Relaxed structures: I222 Ag2BaSnS4(010) on Pmn21 Ag3AsS4(010)

1 cell of Ag2BaSnS4(010) on 1 of Ag3AsS4(010), with [100] along [001]; the film is strained by −4.2% and −4.5% in the plane and +5.5% along its normal. The learned potential PET-MAD placed the film on the substrate, for up to three pairs of terminations. DFT then relaxed up to 6 Å on each side of the interface, with the rest of the substrate held and the rest of the film rigid, and the same atoms of each slab alone.

The interface (38 Ag, 8 As, 7 Ba, 60 S and 7 Sn atoms), relaxed in r2SCAN+rVV10:
120
Lattice="6.5578 0 0 0 7.7247 0 0 0 67.2" pbc="T T F"
S 6.11 2.111 6.805
S 6.107 5.625 6.815
Ag 3.902 1.764 7.768
Ag 3.897 5.954 7.775
As 0.218 3.866 7.933
S 2.41 3.859 7.872
Ag 6.388 0.009 8.224
S 2.48 0.001 8.743
S 5.896 3.863 9.971
Ag 3.288 3.86 10.279
As 3.469 0 10.707
S 5.658 7.723 10.674
Ag 0.336 2.116 11.47
Ag 0.336 5.609 11.47
S 2.789 1.781 11.776
S 2.789 5.944 11.776
S 6.068 2.081 13.904
S 6.068 5.644 13.904
Ag 3.615 1.747 14.21
Ag 3.615 5.978 14.21
As 0.188 3.862 15.006
S 2.372 3.862 15.011
Ag 6.533 0 15.266
S 2.553 0 15.649
S 5.832 3.862 16.998
Ag 3.254 3.862 17.38
As 3.467 0 17.64
S 5.651 0 17.635
Ag 0.336 2.116 18.437
Ag 0.336 5.609 18.437
S 2.789 1.781 18.743
S 2.789 5.944 18.743
S 6.068 2.081 20.87
S 6.068 5.644 20.87
Ag 3.615 1.747 21.176
Ag 3.615 5.978 21.176
As 0.188 3.862 21.973
S 2.372 3.862 21.978
Ag 6.533 0 22.233
S 2.553 0 22.615
S 5.832 3.862 23.964
Ag 3.254 3.862 24.347
As 3.467 0 24.607
S 5.651 0 24.602
Ag 0.336 2.116 25.403
Ag 0.336 5.609 25.403
S 2.789 1.781 25.709
S 2.789 5.944 25.709
S 6.068 2.081 27.837
S 6.068 5.644 27.837
Ag 3.6 5.959 28.141
Ag 3.605 1.698 28.169
As 0.184 3.866 28.95
S 2.374 3.844 28.998
Ag 6.513 0.003 29.156
S 2.538 7.676 29.613
S 5.795 3.87 30.942
Ag 3.176 3.609 31.416
S 5.669 7.702 31.521
As 3.491 7.585 31.596
Ag 0.612 2.051 31.894
Ag 0.355 5.595 32.418
S 2.849 5.795 32.708
S 2.816 1.533 32.836
S 5.97 6.436 34.731
S 1.799 3.501 34.851
Ag 3.556 6.197 35.232
Sn 0.562 5.006 36.248
Ag 3.738 3.502 36.284
Ba 0.62 1.074 36.352
S 2.243 6.304 37.386
S 5.728 3.619 37.637
S 5.256 7.404 38.543
S 2.532 2.403 38.584
Sn 3.912 1.036 39.996
Ag 0.605 2.567 40.016
Ba 3.867 4.933 39.98
Ag 0.624 7.312 39.974
S 5.223 2.418 41.442
S 2.531 7.432 41.446
S 1.942 3.57 42.313
S 5.811 6.273 42.313
Ba 0.596 1.061 43.763
Ag 3.876 3.447 43.765
Sn 0.599 4.922 43.767
Ag 3.879 6.398 43.764
S 5.81 3.57 45.218
S 1.945 6.281 45.214
S 2.532 2.41 46.085
S 5.221 7.432 46.085
Sn 3.878 1.06 47.54
Ag 0.6 2.536 47.537
Ba 3.875 4.923 47.535
Ag 0.597 7.309 47.538
S 5.223 2.418 48.987
S 2.531 7.432 48.99
S 1.942 3.57 49.858
S 5.811 6.273 49.857
Ba 0.596 1.061 51.307
Ag 3.876 3.447 51.31
Sn 0.599 4.922 51.312
Ag 3.879 6.398 51.309
S 5.81 3.57 52.763
S 1.945 6.281 52.759
S 2.532 2.41 53.63
S 5.221 7.432 53.63
Sn 3.879 1.059 55.076
Ag 0.635 2.55 55.112
Ba 3.874 4.924 55.117
Ag 0.565 7.286 55.111
S 5.236 2.422 56.506
S 2.518 7.43 56.51
S 2.011 3.63 57.552
S 5.741 6.214 57.552
Ba 0.594 1.062 58.731
Ag 4.004 3.471 58.891
Ag 3.759 6.377 58.898
Sn 0.6 4.924 59.058
S 5.874 3.411 60.389
S 1.881 6.442 60.385

The strained slab of I222 Ag2BaSnS4(010) alone (14 Ag, 7 Ba, 28 S and 7 Sn atoms), relaxed in r2SCAN+rVV10:
56
Lattice="6.5578 0 0 0 7.7247 0 0 0 40.32" pbc="T T F"
S 1.872 3.41 7.298
S 5.875 6.45 7.3
Sn 0.595 4.929 8.625
Ag 3.736 3.477 8.799
Ag 4.015 6.384 8.808
Ba 0.597 1.067 8.965
S 5.732 3.635 10.128
S 2.014 6.221 10.131
S 2.516 2.423 11.192
S 5.233 7.435 11.193
Sn 3.874 1.067 12.627
Ag 0.567 2.565 12.592
Ba 3.875 4.929 12.59
Ag 0.629 7.288 12.59
S 5.221 2.422 14.063
S 2.529 7.436 14.066
S 1.94 3.574 14.933
S 5.809 6.277 14.933
Ba 0.594 1.065 16.383
Ag 3.874 3.451 16.386
Sn 0.597 4.926 16.388
Ag 3.877 6.402 16.385
S 5.807 3.574 17.839
S 1.942 6.285 17.835
S 2.53 2.414 18.705
S 5.219 7.436 18.706
Sn 3.876 1.064 20.16
Ag 0.598 2.54 20.157
Ba 3.873 4.927 20.155
Ag 0.595 7.313 20.158
S 5.221 2.422 21.607
S 2.529 7.436 21.611
S 1.94 3.574 22.478
S 5.809 6.277 22.478
Ba 0.594 1.065 23.928
Ag 3.874 3.451 23.93
Sn 0.597 4.926 23.932
Ag 3.877 6.402 23.929
S 5.807 3.574 25.383
S 1.942 6.285 25.379
S 2.53 2.414 26.25
S 5.219 7.436 26.25
Sn 3.877 1.063 27.696
Ag 0.632 2.554 27.733
Ba 3.872 4.928 27.737
Ag 0.563 7.29 27.731
S 5.234 2.426 29.126
S 2.516 7.434 29.13
S 2.009 3.634 30.173
S 5.739 6.218 30.172
Ba 0.592 1.066 31.351
Ag 4.002 3.475 31.511
Ag 3.756 6.381 31.519
Sn 0.598 4.928 31.678
S 5.872 3.415 33.01
S 1.879 6.447 33.005
